Relaxed structures: Cs2TaI6

In Cs2TaI6, one I atom in 24 was replaced by S, Se or Te. All runs used one cell of 36 atoms, in which the atoms and the lattice relaxed.

S substituting for I in Cs2TaI6 (Fm-3m), 1 in 24, relaxed in r2SCAN (VASP):
{"group": "P4mm", "cell": {"a": 11.616, "c": 11.676}, "sites": [["Cs", "4d", 0.2517, 0.2517, 0.7512], ["Cs", "4d", 0.2557, 0.2557, 0.2491], ["I", "1a", 0, 0, 0.241], ["I", "1a", 0, 0, 0.7629], ["I", "1b", 0.5, 0.5, 0.2321], ["I", "2c", 0, 0.5, 0.2628], ["I", "2c", 0, 0.5, 0.7412], ["I", "4e", 0, 0.2405, 0.0018], ["I", "4e", 0, 0.2597, 0.501], ["I", "4f", 0.2408, 0.5, 0.5042], ["I", "4f", 0.2596, 0.5, 0.9939], ["S", "1b", 0.5, 0.5, 0.7785], ["Ta", "1a", 0, 0, 0.0026], ["Ta", "1b", 0.5, 0.5, 0.9652], ["Ta", "2c", 0, 0.5, 0.5025]]}

S substituting for I in Cs2TaI6 (Fm-3m), 1 in 24, relaxed in PBEsol (GPAW):
{"group": "P4mm", "cell": {"a": 11.327, "c": 11.401}, "sites": [["Cs", "4d", 0.2526, 0.2526, 0.7515], ["Cs", "4d", 0.2554, 0.2554, 0.2495], ["I", "1a", 0, 0, 0.2447], ["I", "1a", 0, 0, 0.7584], ["I", "1b", 0.5, 0.5, 0.2338], ["I", "2c", 0, 0.5, 0.2587], ["I", "2c", 0, 0.5, 0.745], ["I", "4e", 0, 0.2448, 0.0013], ["I", "4e", 0, 0.2554, 0.5009], ["I", "4f", 0.2452, 0.5, 0.5039], ["I", "4f", 0.2553, 0.5, 0.9953], ["S", "1b", 0.5, 0.5, 0.7738], ["Ta", "1a", 0, 0, 0.002], ["Ta", "1b", 0.5, 0.5, 0.9658], ["Ta", "2c", 0, 0.5, 0.5023]]}

Se substituting for I in Cs2TaI6 (Fm-3m), 1 in 24, relaxed in r2SCAN (VASP):
{"group": "P4mm", "cell": {"a": 11.621, "c": 11.685}, "sites": [["Cs", "4d", 0.2512, 0.2512, 0.7516], ["Cs", "4d", 0.2555, 0.2555, 0.2494], ["I", "1a", 0, 0, 0.2412], ["I", "1a", 0, 0, 0.7633], ["I", "1b", 0.5, 0.5, 0.2316], ["I", "2c", 0, 0.5, 0.2629], ["I", "2c", 0, 0.5, 0.741], ["I", "4e", 0, 0.2404, 0.0021], ["I", "4e", 0, 0.2597, 0.5011], ["I", "4f", 0.2406, 0.5, 0.5039], ["I", "4f", 0.2597, 0.5, 0.9953], ["Se", "1b", 0.5, 0.5, 0.7684], ["Ta", "1a", 0, 0, 0.003], ["Ta", "1b", 0.5, 0.5, 0.9666], ["Ta", "2c", 0, 0.5, 0.5023]]}

Se substituting for I in Cs2TaI6 (Fm-3m), 1 in 24, relaxed in PBEsol (GPAW):
{"group": "P4mm", "cell": {"a": 11.334, "c": 11.394}, "sites": [["Cs", "4d", 0.2519, 0.2519, 0.752], ["Cs", "4d", 0.2553, 0.2553, 0.2497], ["I", "1a", 0, 0, 0.2453], ["I", "1a", 0, 0, 0.7587], ["I", "1b", 0.5, 0.5, 0.233], ["I", "2c", 0, 0.5, 0.2587], ["I", "2c", 0, 0.5, 0.7454], ["I", "4e", 0, 0.2447, 0.0018], ["I", "4e", 0, 0.2555, 0.5011], ["I", "4f", 0.245, 0.5, 0.504], ["I", "4f", 0.2555, 0.5, 0.996], ["Se", "1b", 0.5, 0.5, 0.7624], ["Ta", "1a", 0, 0, 0.0026], ["Ta", "1b", 0.5, 0.5, 0.9666], ["Ta", "2c", 0, 0.5, 0.5024]]}

Te substituting for I in Cs2TaI6 (Fm-3m), 1 in 24, relaxed in r2SCAN (VASP):
{"group": "P4mm", "cell": {"a": 11.646, "c": 11.7}, "sites": [["Cs", "4d", 0.249, 0.249, 0.7526], ["Cs", "4d", 0.2553, 0.2553, 0.2499], ["I", "1a", 0, 0, 0.2416], ["I", "1a", 0, 0, 0.764], ["I", "1b", 0.5, 0.5, 0.2324], ["I", "2c", 0, 0.5, 0.2625], ["I", "2c", 0, 0.5, 0.7404], ["I", "4e", 0, 0.24, 0.0026], ["I", "4e", 0, 0.2601, 0.5009], ["I", "4f", 0.2397, 0.5, 0.5023], ["I", "4f", 0.26, 0.5, 0.998], ["Ta", "1a", 0, 0, 0.004], ["Ta", "1b", 0.5, 0.5, 0.9704], ["Ta", "2c", 0, 0.5, 0.5016], ["Te", "1b", 0.5, 0.5, 0.7528]]}

Te substituting for I in Cs2TaI6 (Fm-3m), 1 in 24, relaxed in PBEsol (GPAW):
{"group": "P4mm", "cell": {"a": 11.356, "c": 11.401}, "sites": [["Cs", "4d", 0.2498, 0.2498, 0.753], ["Cs", "4d", 0.2552, 0.2552, 0.2498], ["I", "1a", 0, 0, 0.2462], ["I", "1a", 0, 0, 0.7596], ["I", "1b", 0.5, 0.5, 0.2334], ["I", "2c", 0, 0.5, 0.2585], ["I", "2c", 0, 0.5, 0.7453], ["I", "4e", 0, 0.2443, 0.0026], ["I", "4e", 0, 0.2558, 0.5013], ["I", "4f", 0.2441, 0.5, 0.5028], ["I", "4f", 0.2557, 0.5, 0.9978], ["Ta", "1a", 0, 0, 0.0038], ["Ta", "1b", 0.5, 0.5, 0.9697], ["Ta", "2c", 0, 0.5, 0.5022], ["Te", "1b", 0.5, 0.5, 0.7461]]}
